Relaxed structures: Fd-3m Mg2GeO4(111) on R-3 La4Ti3O12(0001)

2 cells of Mg2GeO4(111) on 2 of La4Ti3O12(0001), with [1-10] along [1-210]; the film is strained by −4.5% and −4.5% in the plane and +2.5% along its normal. The learned potential PET-MAD placed the film on the substrate, for up to three pairs of terminations. DFT then relaxed up to 6 Å on each side of the interface, with the rest of the substrate held and the rest of the film rigid, and the same atoms of each slab alone.

The interface (16 Ge, 24 La, 32 Mg, 136 O and 18 Ti atoms), relaxed in r2SCAN+rVV10:
226
Lattice="5.5496 0 0 0 9.6121 0 0 0 57.6" pbc="T T F"
O 3.93 0.423 6.684
O 1.173 1.196 6.686
La 0 3.211 6.655
O 3.224 3.193 6.685
O 1.155 5.229 6.684
O 3.948 6.003 6.686
O 0.45 7.999 6.685
La 2.775 8.017 6.655
Ti 2.774 1.603 7.465
Ti 5.548 6.41 7.465
La 5.548 0.001 8.593
La 2.773 4.807 8.593
O 4.364 2.112 8.805
O 1.534 2.727 8.798
O 5.191 4.768 8.796
O 1.59 6.918 8.805
O 4.309 7.533 8.798
O 2.417 9.574 8.796
Ti 0 3.204 9.936
Ti 2.775 8.01 9.936
O 0.339 1.615 10.99
O 4.009 3.713 10.993
O 1.22 4.294 10.982
O 3.114 6.421 10.99
O 1.234 8.519 10.993
O 3.995 9.1 10.982
La 2.775 1.602 11.089
La 0 6.408 11.089
Ti 0 0 12.273
Ti 2.775 4.806 12.273
O 1.602 0.502 13.088
O 4.314 1.136 13.088
O 2.409 3.168 13.088
O 4.377 5.308 13.088
O 1.539 5.942 13.088
O 5.183 7.974 13.088
La 0 3.204 13.39
La 2.775 8.01 13.39
La 2.775 1.602 15.089
La 0 6.408 15.089
O 0.366 1.638 15.391
O 4.01 3.67 15.391
O 1.173 4.304 15.391
O 3.141 6.444 15.391
O 1.236 8.476 15.391
O 3.948 9.11 15.391
Ti 0 0 16.206
Ti 2.775 4.806 16.206
La 0 3.204 17.39
La 2.775 8.01 17.39
O 1.549 0.525 17.507
O 4.321 1.079 17.507
O 2.454 3.202 17.507
O 4.324 5.331 17.507
O 1.546 5.885 17.507
O 5.229 8.008 17.507
Ti 2.775 1.602 18.586
Ti 0 6.408 18.586
O 3.095 0.002 19.666
O 1.229 2.125 19.666
O 4.001 2.679 19.666
O 0.32 4.808 19.666
O 4.004 6.931 19.666
O 1.226 7.486 19.666
La 0 0 19.783
La 2.775 4.806 19.783
Ti 0 3.204 20.967
Ti 2.775 8.01 20.967
O 5.183 1.566 21.782
O 1.602 3.706 21.782
O 4.314 4.34 21.782
O 2.409 6.372 21.782
O 4.377 8.512 21.782
O 1.539 9.146 21.782
La 2.775 1.602 22.084
La 0 6.408 22.084
La 0 0 23.783
La 2.775 4.806 23.783
O 3.141 0.036 24.085
O 1.236 2.068 24.085
O 3.948 2.702 24.085
O 0.366 4.842 24.085
O 4.01 6.874 24.085
O 1.173 7.508 24.085
Ti 0 3.204 24.9
Ti 2.775 8.01 24.9
La 2.779 1.611 26.069
La 5.542 6.392 26.08
O 5.256 1.616 26.218
O 1.515 3.753 26.232
O 4.287 4.273 26.17
O 2.453 6.416 26.215
O 4.334 8.531 26.18
O 1.557 9.096 26.216
Ti 2.767 4.821 27.298
Ti 5.521 9.599 27.288
O 3.944 0.526 28.291
O 3.099 3.147 28.297
O 4.093 5.878 28.264
O 1.191 1.028 28.439
O 1.288 5.36 28.402
O 0.296 8.035 28.354
La 2.766 7.98 28.429
La 5.542 3.213 28.479
Ti 2.736 1.68 29.555
Ti 5.479 6.35 29.667
O 4.221 7.494 30.416
O 1.493 2.698 30.483
O 5.242 4.755 30.476
O 1.453 7.116 30.516
O 2.587 0.053 30.612
O 4.276 2.091 30.567
La 0.19 9.316 30.843
La 2.444 4.844 31.307
Mg 5.457 3.287 31.876
Mg 2.846 7.995 31.855
Mg 3.523 1.051 32.139
O 5.396 6.628 32.944
O 1.271 9.03 32.928
O 5.259 1.668 32.991
O 3.989 4.175 32.983
O 2.679 6.477 33.024
O 1.169 4.182 33.108
O 3.997 9.024 33.06
O 2.398 1.933 33.262
Ge 4.158 5.797 33.738
Ge 1.109 0.954 33.809
Mg 1.189 7.333 34.108
Mg 3.914 2.65 34.276
Ge 3.974 8.974 34.833
Ge 1.217 4.18 34.853
O 2.55 8.155 35.425
O 5.394 8.162 35.445
O 1.154 0.94 35.546
O 3.962 0.996 35.476
O 5.347 3.345 35.471
O 1.201 5.813 35.472
O 3.998 5.756 35.497
O 2.602 3.384 35.557
Mg 2.581 1.763 36.721
Mg 5.339 1.767 36.728
Mg 3.988 4.169 36.732
Mg 2.587 6.571 36.684
Mg 5.374 6.574 36.705
Mg 1.199 8.95 36.712
O 2.582 0.162 37.927
O 5.38 0.178 37.934
O 1.193 2.537 37.934
O 2.605 4.984 37.934
O 5.357 4.968 37.927
O 3.967 7.343 37.934
O 3.971 2.565 37.952
O 1.197 7.371 37.952
Ge 1.207 4.16 38.581
Ge 3.982 8.966 38.581
Mg 1.202 0.959 39.152
Mg 3.977 5.765 39.152
Ge 3.972 2.563 39.724
Ge 1.197 7.369 39.724
O 2.574 1.739 40.37
O 5.372 1.756 40.377
O 1.208 4.159 40.352
O 3.987 4.187 40.37
O 5.348 6.545 40.37
O 2.598 6.562 40.377
O 1.212 8.993 40.37
O 3.983 8.965 40.352
Mg 2.589 0.158 41.586
Mg 5.364 0.159 41.586
Mg 1.202 2.561 41.586
Mg 2.589 4.965 41.586
Mg 5.364 4.964 41.586
Mg 3.977 7.367 41.586
O 3.967 0.935 42.801
O 1.197 0.963 42.819
O 2.582 3.366 42.793
O 5.38 3.382 42.8
O 1.193 5.741 42.801
O 3.971 5.769 42.819
O 2.605 8.189 42.8
O 5.357 8.172 42.793
Ge 3.982 2.558 43.447
Ge 1.207 7.364 43.447
Mg 1.202 4.163 44.019
Mg 3.977 8.969 44.019
Ge 1.197 0.961 44.59
Ge 3.972 5.767 44.59
O 5.348 0.137 45.237
O 2.598 0.153 45.243
O 1.212 2.585 45.236
O 3.983 2.557 45.219
O 2.574 4.943 45.237
O 5.372 4.96 45.243
O 1.208 7.363 45.219
O 3.987 7.391 45.236
Mg 5.418 8.183 46.446
Mg 3.957 0.949 46.452
Mg 2.564 3.365 46.462
Mg 5.33 3.37 46.485
Mg 1.236 5.757 46.455
Mg 2.614 8.153 46.513
O 2.567 1.764 47.6
O 5.484 6.624 47.553
O 5.217 1.799 47.691
O 3.913 4.096 47.668
O 2.593 6.544 47.661
O 1.242 8.925 47.711
O 4.072 8.949 47.748
O 1.099 4.14 47.843
Ge 1.127 0.981 48.149
Ge 4.08 5.776 48.134
Mg 3.724 2.533 48.996
Mg 1.244 7.07 49.171
Ge 4.247 8.752 49.517
Ge 1.017 4.144 49.661
O 4.62 5.831 49.757
O 1.079 1.156 49.874
O 2.895 7.858 50.116
O 3.744 0.705 50.323
O 2.442 3.262 50.267
O 0.183 8.35 50.326
O 5.101 3.424 50.438
O 1.617 5.601 50.406
Mg 1.894 9.308 50.666
Mg 3.414 4.85 50.781
Mg 5.239 1.638 50.971

The strained slab of Fd-3m Mg2GeO4(111) alone (16 Ge, 32 Mg and 64 O atoms), relaxed in r2SCAN+rVV10:
112
Lattice="5.5496 0 0 0 9.6121 0 0 0 32" pbc="T T F"
Mg 2.409 8.28 6.621
Mg 0.62 5.073 6.824
Mg 4.648 0.605 6.95
O 2.287 6.489 7.133
O 2.929 1.562 7.236
O 4.363 4.322 7.159
O 5.182 6.67 7.298
O 0.928 9.213 7.293
O 0.096 2.075 7.449
O 3.808 8.755 7.711
O 1.822 4.07 7.828
Ge 3.762 5.776 7.917
Ge 1.445 1.186 8.071
Mg 3.985 2.858 8.407
Mg 0.902 7.397 8.591
Ge 3.859 8.941 9.443
Ge 1.276 4.141 9.454
O 3.846 5.781 9.732
O 1.266 0.975 9.836
O 3.987 1.003 9.857
O 5.332 3.375 9.915
O 1.107 5.826 9.907
O 2.401 8.118 9.89
O 2.679 3.297 10.04
O 5.302 8.159 9.993
Mg 2.614 1.737 11.147
Mg 5.357 1.771 11.072
Mg 3.985 4.161 11.135
Mg 2.524 6.553 11.1
Mg 5.31 6.553 11.129
Mg 1.152 8.97 11.139
O 2.561 0.155 12.342
O 5.359 0.171 12.349
O 1.171 2.53 12.349
O 2.584 4.977 12.349
O 5.335 4.961 12.342
O 3.946 7.336 12.349
O 3.95 2.557 12.367
O 1.175 7.363 12.367
Ge 1.185 4.153 12.996
Ge 3.96 8.959 12.996
Mg 1.18 0.951 13.567
Mg 3.955 5.757 13.567
Ge 3.95 2.556 14.139
Ge 1.176 7.362 14.139
O 2.552 1.732 14.785
O 5.351 1.748 14.792
O 1.186 4.152 14.767
O 3.966 4.179 14.785
O 5.327 6.537 14.785
O 2.576 6.554 14.792
O 1.191 8.985 14.785
O 3.961 8.957 14.767
Mg 2.568 0.15 16.001
Mg 5.342 0.151 16.001
Mg 1.181 2.553 16.001
Mg 2.567 4.957 16.001
Mg 5.343 4.956 16.001
Mg 3.956 7.359 16.001
O 3.946 0.928 17.216
O 1.175 0.955 17.233
O 2.561 3.359 17.208
O 5.359 3.375 17.215
O 1.171 5.734 17.216
O 3.95 5.761 17.233
O 2.584 8.181 17.215
O 5.335 8.165 17.208
Ge 3.96 2.551 17.862
Ge 1.185 7.357 17.862
Mg 1.18 4.155 18.434
Mg 3.955 8.961 18.434
Ge 1.176 0.954 19.005
Ge 3.95 5.76 19.005
O 3.961 2.549 19.634
O 1.186 7.356 19.634
O 2.576 0.146 19.658
O 5.327 0.129 19.652
O 1.191 2.577 19.651
O 2.552 4.936 19.652
O 5.351 4.952 19.658
O 3.966 7.383 19.651
Mg 3.935 0.941 20.867
Mg 2.543 3.358 20.877
Mg 5.309 3.363 20.9
Mg 1.215 5.75 20.87
Mg 2.592 8.145 20.928
Mg 5.397 8.175 20.861
O 2.545 1.757 22.015
O 5.463 6.617 21.968
O 5.195 1.792 22.105
O 3.892 4.088 22.083
O 2.571 6.536 22.076
O 1.22 8.918 22.126
O 4.05 8.942 22.163
O 1.078 4.133 22.258
Ge 4.058 5.769 22.549
Ge 1.105 0.973 22.564
Mg 3.702 2.526 23.411
Mg 1.223 7.063 23.586
Ge 4.225 8.744 23.932
Ge 0.996 4.136 24.076
O 4.598 5.823 24.172
O 1.058 1.148 24.289
O 2.874 7.85 24.531
O 3.723 0.697 24.738
O 2.421 3.255 24.682
O 0.162 8.342 24.741
O 1.595 5.594 24.821
O 5.079 3.416 24.853
Mg 1.873 9.3 25.081
Mg 3.392 4.842 25.196
Mg 5.218 1.631 25.386

The interface (16 Ge, 24 La, 32 Mg, 136 O and 18 Ti atoms), relaxed in r2SCAN+rVV10:
226
Lattice="5.5496 0 0 0 9.6121 0 0 0 60.48" pbc="T T F"
La 0 3.211 7.441
La 2.775 8.017 7.441
O 3.93 0.423 7.471
O 1.173 1.196 7.472
O 3.224 3.193 7.472
O 1.155 5.229 7.471
O 3.948 6.003 7.472
O 0.45 7.999 7.472
Ti 2.774 1.603 8.251
Ti 5.548 6.41 8.251
La 5.548 0.001 9.379
La 2.773 4.807 9.379
O 4.364 2.112 9.591
O 1.534 2.727 9.585
O 5.191 4.768 9.582
O 1.59 6.918 9.591
O 4.309 7.533 9.585
O 2.417 9.574 9.582
Ti 0 3.204 10.723
Ti 2.775 8.01 10.723
O 0.339 1.615 11.776
O 4.009 3.713 11.78
O 1.22 4.294 11.769
O 3.114 6.421 11.776
O 1.234 8.519 11.78
O 3.995 9.1 11.769
La 2.775 1.602 11.876
La 0 6.408 11.876
Ti 0 0 13.059
Ti 2.775 4.806 13.059
O 1.602 0.502 13.875
O 4.314 1.136 13.875
O 2.409 3.168 13.875
O 4.377 5.308 13.875
O 1.539 5.942 13.875
O 5.183 7.974 13.875
La 0 3.204 14.177
La 2.775 8.01 14.177
La 2.775 1.602 15.875
La 0 6.408 15.875
O 0.366 1.638 16.177
O 4.01 3.67 16.177
O 1.173 4.304 16.177
O 3.141 6.444 16.177
O 1.236 8.476 16.177
O 3.948 9.11 16.177
Ti 0 0 16.993
Ti 2.775 4.806 16.993
La 0 3.204 18.176
La 2.775 8.01 18.176
O 1.549 0.525 18.293
O 4.321 1.079 18.293
O 2.454 3.202 18.293
O 4.324 5.331 18.293
O 1.546 5.885 18.293
O 5.229 8.008 18.293
Ti 2.775 1.602 19.373
Ti 0 6.408 19.373
O 3.095 0.002 20.453
O 1.229 2.125 20.453
O 4.001 2.679 20.453
O 0.32 4.808 20.453
O 4.004 6.931 20.453
O 1.226 7.486 20.453
La 0 0 20.57
La 2.775 4.806 20.57
Ti 0 3.204 21.753
Ti 2.775 8.01 21.753
O 5.183 1.566 22.569
O 1.602 3.706 22.569
O 4.314 4.34 22.569
O 2.409 6.372 22.569
O 4.377 8.512 22.569
O 1.539 9.146 22.569
La 2.775 1.602 22.871
La 0 6.408 22.871
La 0 0 24.569
La 2.775 4.806 24.569
O 3.141 0.036 24.871
O 1.236 2.068 24.871
O 3.948 2.702 24.871
O 0.366 4.842 24.871
O 4.01 6.874 24.871
O 1.173 7.508 24.871
Ti 0 3.204 25.687
Ti 2.775 8.01 25.687
La 2.8 1.637 26.842
O 4.228 4.306 26.857
La 5.528 6.384 26.854
O 4.408 8.614 26.884
O 1.496 3.805 27.024
O 2.447 6.462 27.011
O 1.641 9.164 27.045
O 5.341 1.654 27.13
Ti 2.799 4.848 28.043
Ti 5.497 9.575 28.101
O 0.285 7.877 28.918
O 3.201 3.067 28.98
O 4.11 5.857 28.983
O 4.008 0.383 29.17
La 2.696 7.982 29.153
O 1.423 5.353 29.307
La 0.09 3.288 29.504
O 1.332 0.798 29.654
Ti 2.849 1.88 30.363
Ti 5.485 6.507 30.413
O 4.176 7.608 31.114
O 4.429 1.913 31.217
O 1.81 3.066 31.203
O 5.061 4.92 31.199
O 1.393 7.337 31.227
La 5.539 9.475 31.72
La 2.739 5.254 31.788
O 2.64 1.488 33.879
O 5.432 6.384 33.926
O 5.453 9.562 33.943
O 2.668 4.825 33.955
Mg 4.015 0.78 35.025
Mg 2.657 3.117 34.957
Mg 1.315 0.778 35.06
Mg 1.23 5.603 35.062
Mg 4.102 5.6 35.075
Mg 5.44 7.931 35.059
O 5.436 1.572 36.204
O 1.274 3.956 36.187
O 4.054 3.952 36.187
O 2.666 6.386 36.225
O 1.285 8.77 36.225
O 4.046 8.776 36.215
O 2.668 1.575 36.422
O 5.442 6.372 36.454
Ge 5.44 3.17 36.913
Ge 2.669 7.979 36.939
Mg 2.668 4.762 37.46
Mg 5.44 9.587 37.473
Ge 2.671 1.578 38.149
Ge 5.446 6.379 38.177
O 5.445 3.18 38.684
O 2.672 7.985 38.704
O 1.249 0.757 38.754
O 4.092 0.756 38.754
O 2.671 3.218 38.754
O 1.324 5.557 38.758
O 4.019 5.558 38.759
O 5.446 8.027 38.761
Mg 5.445 1.576 39.965
Mg 1.283 3.979 39.965
Mg 4.058 3.98 39.965
Mg 2.67 6.382 39.965
Mg 1.284 8.786 39.965
Mg 4.058 8.785 39.965
O 1.267 2.398 41.179
O 4.065 2.381 41.172
O 2.676 4.784 41.198
O 5.454 4.756 41.18
O 1.29 7.188 41.172
O 4.042 7.204 41.179
O 2.68 9.562 41.18
O 5.45 9.59 41.198
Ge 2.666 1.573 41.826
Ge 5.44 6.379 41.826
Mg 5.445 3.178 42.398
Mg 2.67 7.984 42.398
Ge 2.675 4.782 42.969
Ge 5.45 9.588 42.969
O 2.664 1.572 43.598
O 5.435 1.6 43.616
O 1.275 3.975 43.622
O 4.073 3.958 43.616
O 2.66 6.406 43.616
O 5.439 6.378 43.598
O 1.299 8.764 43.616
O 4.05 8.781 43.622
Mg 1.284 2.378 44.831
Mg 4.058 2.377 44.831
Mg 5.445 4.78 44.832
Mg 1.283 7.183 44.831
Mg 4.058 7.184 44.831
Mg 2.67 9.586 44.832
O 1.29 0.779 46.039
O 4.042 0.796 46.045
O 2.68 3.154 46.046
O 1.267 5.602 46.045
O 4.065 5.585 46.039
O 5.454 7.96 46.046
O 5.45 3.182 46.064
O 2.676 7.988 46.064
Ge 2.666 4.777 46.692
Ge 5.44 9.583 46.692
Mg 2.67 1.576 47.264
Mg 5.445 6.382 47.264
Ge 5.45 3.18 47.835
Ge 2.675 7.986 47.835
O 4.059 2.348 48.449
O 1.285 2.371 48.501
O 2.679 4.762 48.459
O 5.508 4.787 48.503
O 4.055 7.132 48.479
O 1.24 7.222 48.453
O 2.634 9.606 48.481
O 5.406 9.579 48.471
Mg 2.718 3.143 49.6
Mg 1.377 5.703 49.608
Mg 4.102 5.504 49.708
Mg 5.389 7.98 49.744
Mg 1.207 0.733 49.753
Mg 4.021 0.785 49.758
O 2.555 1.621 50.787
O 5.514 6.266 50.803
O 3.886 3.949 50.902
O 2.739 6.24 50.907
O 3.979 8.826 50.904
O 5.36 1.59 51.098
O 1.239 8.69 51.097
Ge 2.704 7.826 51.718
Ge 4.969 3.129 52.04
O 1.24 3.487 52.347
Mg 5.386 9.525 52.358
Ge 2.195 1.89 52.492
Mg 2.697 4.984 52.516
Ge 5.407 6.385 52.579
O 4.215 7.657 53.005
O 4.654 4.881 53.112
O 1.536 6.683 53.069
O 3.773 2.373 53.175
O 1.337 0.723 53.361

The strained slab of Fd-3m Mg2GeO4(111) alone (16 Ge, 32 Mg and 64 O atoms), relaxed in r2SCAN+rVV10:
112
Lattice="5.5496 0 0 0 9.6121 0 0 0 33.6" pbc="T T F"
O 2.831 4.984 7.147
O 0.056 6.813 7.052
O 0.056 0.542 7.204
Mg 1.431 5.973 8.003
Mg 4.229 5.975 8.003
Mg 0.056 8.379 8.059
Mg 1.357 1.169 8.361
Mg 4.303 1.168 8.361
Mg 2.831 3.686 8.414
O 2.83 6.785 9.303
O 2.831 1.982 9.364
O 1.454 9.178 9.417
O 4.207 9.177 9.417
O 1.421 4.415 9.483
O 4.241 4.416 9.483
O 0.056 2.02 9.55
O 0.055 6.814 9.6
Ge 2.831 8.33 10.085
Ge 0.056 3.647 10.204
Mg 2.831 5.286 10.638
Mg 0.056 0.294 10.673
Ge 2.831 1.979 11.238
Ge 0.057 6.789 11.306
O 2.831 3.606 11.845
O 1.428 1.165 11.871
O 4.234 1.164 11.868
O 1.475 5.967 11.944
O 4.188 5.969 11.947
O 2.83 8.377 11.862
O 0.056 3.582 11.956
O 0.056 8.422 11.967
Mg 0.055 1.978 13.136
Mg 1.443 4.381 13.136
Mg 4.218 4.382 13.135
Mg 2.83 6.785 13.136
Mg 1.444 9.188 13.135
Mg 4.218 9.188 13.136
O 1.427 2.8 14.35
O 4.225 2.784 14.343
O 1.45 7.59 14.343
O 4.202 7.606 14.35
O 0.061 0.38 14.368
O 2.84 0.353 14.35
O 0.065 5.159 14.35
O 2.836 5.186 14.368
Ge 2.825 1.976 14.997
Ge 0.051 6.782 14.997
Mg 0.056 3.58 15.568
Mg 2.83 8.387 15.568
Ge 0.06 0.379 16.14
Ge 2.835 5.185 16.14
O 0.045 2.002 16.786
O 2.824 1.974 16.768
O 1.435 4.377 16.792
O 4.233 4.361 16.786
O 0.05 6.781 16.768
O 2.82 6.808 16.786
O 1.459 9.167 16.786
O 4.21 9.183 16.792
Mg 2.83 0.377 18.002
Mg 1.444 2.78 18.002
Mg 4.218 2.779 18.002
Mg 0.055 5.183 18.002
Mg 1.443 7.585 18.002
Mg 4.218 7.586 18.002
O 1.45 1.182 19.209
O 4.202 1.198 19.216
O 0.061 3.584 19.234
O 2.84 3.557 19.217
O 1.427 6.004 19.216
O 4.225 5.988 19.209
O 0.065 8.363 19.217
O 2.836 8.39 19.234
Ge 0.051 0.374 19.863
Ge 2.825 5.18 19.863
Mg 2.83 1.978 20.435
Mg 0.056 6.785 20.435
Ge 0.06 3.583 21.006
Ge 2.835 8.389 21.006
O 0.016 0.369 21.642
O 4.219 2.751 21.619
O 2.839 5.164 21.629
O 4.215 7.534 21.649
O 1.4 7.625 21.624
O 2.794 0.397 21.652
O 1.445 2.774 21.671
O 0.118 5.19 21.674
Mg 2.878 3.545 22.771
Mg 1.536 6.106 22.778
Mg 1.367 1.135 22.923
Mg 4.181 1.187 22.928
Mg 4.262 5.907 22.879
Mg 5.549 8.383 22.915
O 2.715 2.023 23.958
O 0.124 6.669 23.973
O 4.046 4.351 24.073
O 2.898 6.642 24.077
O 4.139 9.228 24.075
O 5.52 1.992 24.269
O 1.399 9.092 24.268
Ge 2.865 8.228 24.889
Ge 5.129 3.531 25.21
Mg 5.546 0.316 25.529
O 1.4 3.89 25.517
Ge 2.355 2.293 25.663
Mg 2.857 5.387 25.686
Ge 0.017 6.788 25.749
O 1.696 7.086 26.24
O 4.375 8.059 26.176
O 3.933 2.775 26.346
O 4.814 5.284 26.282
O 1.497 1.125 26.532
